Relaxed structures from a DFT study of one impact of a neutral 75 eV Ar atom on bare monoclinic HfO2(-111); incident along the normal, aimed at a point 0.1 Å from the highest Hf atom, on a line that passes 1.69 Å from O at the top and 0.10 Å from Hf 0.9 Å below the top

They can include metastable forms, forms that only their symmetry keeps from distorting, and reference structures, such as a clean host or a free molecule. Many lattices were held, and may come from another functional. Learned potentials proposed many of the starting structures, and made any amorphous part.

A slab after an impact (48 Hf and 96 O atoms), relaxed in r2SCAN with the first 27 atoms held:
144
Lattice="11.8704 0 0 -4.9449 11.0328 0 0 0 26" pbc="T T F"
O 7.925 3.174 2
O 2.319 6.852 2
O -3.286 10.529 2
O 10.59 0.416 2.448
O 4.985 4.093 2.448
O -0.62 7.771 2.448
O 4.385 0.5 2.553
O -1.22 4.177 2.553
O 5.045 7.855 2.553
O 8.164 0.628 2.949
Hf 9.442 2.306 2.904
O 2.559 4.306 2.949
Hf 3.837 5.984 2.904
O -3.046 7.983 2.949
Hf -1.768 9.662 2.904
O 1.771 1.988 3.136
O 8.036 5.665 3.136
O 2.431 9.343 3.136
Hf 3.791 2.556 3.16
Hf -1.815 6.234 3.16
Hf 4.451 9.911 3.16
Hf 6.25 0.095 3.445
Hf 0.579 0.316 3.425
Hf 0.645 3.773 3.445
Hf 6.844 3.994 3.425
Hf 6.911 7.45 3.445
Hf 1.239 7.671 3.425
O 0.224 5.773 3.95
O 6.49 9.45 3.95
O 5.83 2.095 3.95
O -0.577 2.207 4.156
O 5.688 5.885 4.156
O 0.083 9.562 4.156
O 8.528 3.072 4.497
O 2.924 6.75 4.497
O -2.681 10.429 4.496
O 3.72 2.884 5.134
O -1.886 6.559 5.133
O 4.38 10.239 5.133
O 6.637 0.154 5.51
O 1.031 3.832 5.51
O 7.297 7.509 5.51
O 0.236 0.266 5.723
O 6.501 3.944 5.724
O 0.897 7.622 5.723
Hf 5.477 2.021 6.065
Hf -0.128 5.698 6.065
Hf 6.137 9.375 6.065
O 4.219 0.409 6.271
Hf -0.28 2.241 6.288
O -1.386 4.087 6.271
Hf 5.986 5.918 6.288
O 4.878 7.765 6.269
Hf 0.381 9.596 6.288
Hf 8.529 3.483 6.495
Hf 2.924 7.161 6.495
Hf -2.682 10.839 6.495
O 9.648 1.665 6.568
O 4.042 5.343 6.569
O -1.563 9.02 6.566
Hf 8.388 0.087 6.777
Hf 2.782 3.765 6.776
Hf -2.823 7.443 6.776
O 1.781 1.809 7.082
O 8.047 5.487 7.082
O 2.441 9.165 7.082
O 7.226 1.92 7.293
O 1.621 5.599 7.292
O -3.983 9.277 7.291
O 4.483 2.87 7.638
O -1.122 6.547 7.638
O 5.144 10.224 7.638
O -0.259 2.612 8.339
O 6.006 6.29 8.339
O 0.4 9.964 8.339
O 8.85 3.567 8.698
O 3.245 7.246 8.697
O -2.359 10.922 8.698
O 2.432 3.671 8.905
O -3.172 7.35 8.906
O 3.093 11.028 8.906
Hf 1.435 1.719 9.209
Hf 7.7 5.397 9.21
Hf 2.096 9.074 9.21
O 0.182 0.144 9.478
Hf 7.56 1.998 9.502
O 6.447 3.822 9.475
Hf 1.955 5.674 9.5
O 0.843 7.499 9.477
Hf -3.649 9.353 9.5
O 5.606 1.397 9.733
Hf 4.499 3.246 9.69
O 0.001 5.075 9.732
Hf -1.105 6.923 9.689
O 6.264 8.753 9.736
Hf 5.16 10.6 9.689
Hf -1.259 3.462 9.904
Hf 5.006 7.14 9.905
Hf -0.598 10.817 9.905
O 9.59 1.542 10.224
O 3.984 5.22 10.223
O -1.622 8.897 10.225
O 3.19 1.654 10.455
O 9.456 5.333 10.455
O 3.85 9.009 10.455
O 0.504 2.611 10.84
O 6.77 6.289 10.841
O 1.165 9.967 10.84
O 7.555 2.369 11.506
O 1.952 6.048 11.505
O -3.654 9.725 11.505
O 4.788 3.286 11.816
O -0.817 6.965 11.816
O 5.447 10.641 11.815
O 10.256 3.378 12.008
O 4.652 7.054 12.01
O -0.953 10.734 12.01
Hf 3.569 1.708 12.514
Hf -2.034 5.386 12.513
Hf 4.231 9.063 12.514
Hf 9.246 1.485 12.566
Hf 3.641 5.161 12.568
Hf -1.964 8.84 12.567
Hf 0.427 2.921 12.809
Hf 6.694 6.597 12.81
Hf 1.089 10.276 12.81
O 2.452 3.486 12.877
O -3.15 7.163 12.88
O 3.116 10.84 12.883
O 1.652 1.162 12.994
O 7.919 4.84 12.999
O 2.313 8.517 12.998
Hf 6.639 3.17 13.091
Hf 1.034 6.848 13.09
Hf -4.573 10.526 13.09
O 5.425 1.301 13.424
O -0.178 4.979 13.42
O 6.088 8.658 13.42
O 11.105 1.39 13.555
O 5.5 5.068 13.557
O -0.105 8.747 13.558
O 8.164 2.312 13.995
O 2.558 5.988 13.995
O -3.047 9.668 13.997
